Relaxed surfaces of Al2Ti7O15 (C2/m)

Miller indices refer to the conventional cell with roughly a = 17.7 Å, b = 3.0 Å, c = 9.4 Å, beta = 98.7°. A slab's termination, or an adsorbate's site, needn't be the most stable one. Unless it was free, the lattice is the bulk crystal's, which may come from another functional.

A (001) slab (4 Al, 30 O and 14 Ti atoms, net moment 8 μB), relaxed in RPBE:
48
Lattice="6.0091 0 0 -1.5023 9.1813 0 0 0 24.2086" pbc="T T F"
O -0.005 0.646 7.565
O 0.034 7.534 8.234
O 2.971 7.526 8.238
O -0.004 4.881 8.353
O 3.007 4.882 8.384
Ti 1.498 6.228 8.62
Ti 4.51 6.236 8.622
Ti 1.306 0.227 8.814
Ti 4.698 0.223 8.82
O 1.517 2.42 9.006
O 4.488 2.416 9.009
Al -0.003 3.324 9.271
Al 3.004 3.337 9.334
O 3.003 0.155 9.907
O -0.002 0.092 10.156
O 1.509 6.136 10.446
O 4.502 6.14 10.438
O -0.002 3.798 11.089
O 3.004 3.798 11.137
Ti 0.016 5.969 11.781
Ti 2.991 6.008 11.796
Ti 2.986 0.022 11.86
O 1.503 1.335 12.118
O 4.506 1.326 12.11
O -0.001 7.847 12.091
O 3.006 7.856 12.099
Ti -1.483 9.159 12.348
Ti 1.486 3.212 12.428
Ti 4.52 3.173 12.412
O 1.505 5.384 13.119
O 4.507 5.384 13.072
O -0.007 3.045 13.763
O 3.01 3.041 13.771
O 1.504 9.089 14.053
O 4.509 9.027 14.302
Al 4.508 5.844 14.875
Al 1.505 5.858 14.937
O -0.015 6.762 15.202
O 3.023 6.765 15.199
Ti 0.196 8.955 15.394
Ti 2.813 8.959 15.389
Ti 3.001 2.945 15.587
Ti 0.005 2.953 15.589
O 4.505 4.299 15.824
O 1.506 4.3 15.856
O 1.468 1.647 15.975
O 4.54 1.655 15.971
O 1.508 8.536 16.644

A (001) slab with H added as an adsorbate (4 Al, 1 H, 30 O and 14 Ti atoms, net moment 7 μB), relaxed in RPBE with the first 25 atoms held:
49
Lattice="6.0091 0 0 -1.5023 9.1813 0 0 0 24.2086" pbc="T T F"
O -0.005 0.646 6.315
O 0.034 7.534 6.984
O 2.971 7.526 6.988
O -0.004 4.881 7.103
O 3.007 4.882 7.134
Ti 1.498 6.228 7.37
Ti 4.51 6.236 7.372
Ti 1.306 0.227 7.564
Ti 4.698 0.223 7.57
O 1.517 2.42 7.756
O 4.488 2.416 7.759
Al -0.003 3.324 8.021
Al 3.004 3.337 8.084
O 3.003 0.155 8.657
O -0.002 0.092 8.906
O 1.509 6.136 9.196
O 4.502 6.14 9.188
O -0.002 3.798 9.839
O 3.004 3.798 9.887
Ti 0.016 5.969 10.531
Ti 2.991 6.008 10.546
Ti 2.986 0.022 10.61
O -0.001 7.847 10.841
O 3.006 7.856 10.849
Ti -1.483 9.159 11.098
O 1.52 1.33 10.857
O 4.49 1.323 10.852
Ti 1.481 3.201 11.174
Ti 4.524 3.17 11.162
O 1.504 5.367 11.848
O 4.508 5.383 11.822
O -0.007 3.04 12.508
O 3.01 3.042 12.506
O 1.5 9.067 12.942
O 4.51 9.071 12.948
Al 4.507 5.844 13.637
Al 1.504 5.84 13.659
O -0.003 6.742 13.938
O 3.01 6.748 13.934
Ti -0.001 2.94 14.34
Ti 3.006 2.932 14.325
Ti 0.103 8.902 14.272
Ti 2.898 8.897 14.276
O 1.509 4.285 14.58
O 4.501 4.29 14.567
O 1.478 1.656 14.697
O 4.53 1.66 14.705
H 4.505 8.59 15.316
O 1.503 8.609 15.441
